Relaxed surfaces of MgMo9GeAl18Zn7 (P1)

Miller indices refer to the conventional cell with roughly a = 20.4 Å, b = 5.3 Å, c = 4.9 Å, alpha = 90.0°, beta = 94.7°, gamma = 82.5°. A slab's termination, or an adsorbate's site, needn't be the most stable one. Unless it was free, the lattice is the bulk crystal's, which may come from another functional.

A (302) slab (90 Al, 5 Ge, 5 Mg, 45 Mo and 35 Zn atoms), relaxed in r2SCAN with the first 36 atoms held:
180
Lattice="5.3476 0 0 0.0202 44.2648 0 0 0 23.6447" pbc="T T F"
Zn 2.642 1.54 11.807
Al 1.332 3.935 11.848
Mo 5.35 6.38 11.846
Al 1.337 8.807 11.84
Al 4.018 8.807 11.84
Mo 0.005 11.293 11.822
Al 2.679 11.288 11.821
Al 1.339 13.772 11.801
Al 4.021 13.771 11.801
Mo 0.008 16.213 11.802
Zn 2.682 16.205 11.795
Al 1.338 18.642 11.803
Al 4.021 18.641 11.804
Mo 0.046 21.13 11.824
Mg 2.72 21.133 11.821
Al 1.339 23.624 11.846
Al 4.022 23.624 11.845
Mo 0.012 26.046 11.847
Zn 2.685 26.062 11.842
Al 1.349 28.502 11.846
Al 4.024 28.502 11.846
Zn 2.688 30.942 11.836
Al 1.36 33.422 11.82
Al 4.018 33.421 11.821
Mo 0.016 35.865 11.779
Zn 2.69 35.9 11.812
Al 1.348 38.331 11.799
Al 4.029 38.337 11.794
Zn 2.66 40.729 11.841
Mo 5.344 40.805 11.777
Al 1.411 43.266 11.824
Ge 4.045 43.265 11.824
Mo 5.326 1.45 11.868
Al 4.013 3.93 11.853
Zn 2.676 6.367 11.85
Mo 0.014 30.983 11.862
Mg 2.727 23.121 6.843
Zn 2.685 37.823 7.142
Zn 2.633 3.459 7.174
Zn 2.675 8.286 7.179
Al 2.68 13.265 7.165
Zn 2.682 18.136 7.159
Zn 2.689 28.013 7.199
Zn 2.688 32.892 7.161
Zn 2.643 42.673 7.153
Al 1.387 1 7.304
Ge 4.123 1.005 7.317
Al 1.281 5.909 7.34
Al 1.286 10.782 7.346
Al 4.067 10.783 7.345
Al 1.294 15.766 7.287
Al 4.07 15.764 7.287
Al 1.297 20.648 7.323
Al 4.084 20.625 7.328
Al 1.307 35.434 7.299
Al 4.064 35.43 7.3
Al 1.287 40.314 7.299
Al 4.061 40.33 7.289
Al 4.059 5.891 7.352
Al 1.303 25.632 7.352
Al 4.085 25.631 7.356
Al 1.305 30.509 7.351
Al 4.073 30.51 7.352
Mo 5.336 42.844 7.427
Mo 5.344 3.438 7.514
Mo 5.347 8.39 7.499
Mo 0.006 13.311 7.463
Mo 0.01 18.231 7.479
Mo 0.059 23.156 7.532
Mo 0.016 28.101 7.515
Mo 5.362 33.017 7.507
Mo 5.356 37.909 7.456
Mo 2.681 14.749 9.538
Al 1.346 17.227 9.536
Al 4.017 17.222 9.537
Mo 2.662 19.672 9.526
Al 4.041 22.174 9.532
Al 1.351 36.932 9.53
Al 4.019 36.932 9.53
Mo 2.686 39.365 9.543
Al 1.357 41.811 9.523
Al 4.024 41.811 9.526
Mg 0.042 0.037 9.601
Mo 2.714 0.013 9.598
Al 1.344 2.511 9.586
Al 4.012 2.502 9.585
Mo 2.671 4.925 9.59
Zn 5.345 4.952 9.622
Al 1.335 7.389 9.577
Al 4.012 7.389 9.578
Zn 5.35 9.842 9.618
Mo 2.676 9.859 9.602
Al 1.334 12.319 9.552
Al 4.024 12.319 9.552
Zn 0.008 14.799 9.577
Zn 5.325 19.649 9.625
Ge 1.36 22.163 9.55
Mo 2.668 24.587 9.583
Zn 5.33 24.708 9.602
Al 1.35 27.092 9.587
Al 4.019 27.101 9.584
Mo 2.688 29.532 9.586
Zn 0.015 29.555 9.642
Al 1.355 31.985 9.57
Al 4.022 31.985 9.571
Mo 2.688 34.45 9.57
Al 5.362 34.455 9.588
Zn 5.36 39.377 9.58
Zn 0.006 12.724 14.025
Mo 2.679 12.716 14.037
Zn 5.327 17.564 14.045
Zn 5.326 22.622 14.025
Zn 5.359 37.296 14.019
Mg 0.062 42.219 14.044
Al 1.338 0.446 14.125
Al 4.005 0.446 14.122
Mo 2.669 2.891 14.107
Zn 5.342 2.884 14.057
Al 1.333 5.34 14.111
Al 4.006 5.34 14.111
Mo 2.675 7.824 14.107
Zn 5.349 7.774 14.068
Al 1.332 10.254 14.091
Al 4.022 10.254 14.091
Al 1.344 15.181 14.061
Al 4.013 15.173 14.065
Mo 2.665 17.673 14.063
Ge 1.357 20.105 14.095
Al 4.038 20.095 14.114
Mo 2.662 22.59 14.119
Al 1.347 25.039 14.11
Al 4.021 25.044 14.109
Zn 0.013 27.479 14.062
Mo 2.686 27.5 14.098
Al 1.352 29.921 14.111
Al 4.022 29.921 14.111
Mo 2.686 32.407 14.072
Al 5.36 32.4 14.055
Al 1.353 34.871 14.076
Al 4.019 34.872 14.075
Mo 2.685 37.333 14.058
Al 1.362 39.746 14.063
Al 4.028 39.756 14.064
Mo 2.734 42.245 14.05
Mo 0.01 14.173 16.136
Mo 0.057 19.118 16.115
Mo 5.358 33.843 16.132
Mo 5.359 38.81 16.128
Mo 5.339 4.34 16.182
Mo 5.35 9.257 16.18
Mo 0.013 24.04 16.181
Mo 5.36 28.949 16.19
Mo 5.337 43.672 16.22
Al 1.268 1.94 16.344
Al 1.289 11.783 16.303
Al 4.071 11.783 16.302
Al 1.298 16.642 16.299
Al 4.081 16.643 16.295
Al 1.299 21.623 16.32
Al 4.082 21.646 16.316
Al 1.303 26.527 16.328
Al 4.071 26.529 16.327
Al 1.307 31.428 16.342
Al 4.063 31.425 16.343
Al 1.295 36.34 16.318
Al 4.072 36.359 16.307
Ge 4.144 41.248 16.33
Al 1.405 41.254 16.344
Al 4.045 1.923 16.355
Al 1.285 6.804 16.355
Al 4.059 6.806 16.354
Zn 2.668 4.431 16.5
Al 2.676 9.309 16.475
Zn 2.682 14.258 16.455
Zn 2.685 24.14 16.488
Zn 2.686 29.039 16.505
Zn 2.687 33.973 16.485
Zn 2.649 38.79 16.47
Zn 2.644 43.848 16.494
Mg 2.724 19.149 16.804
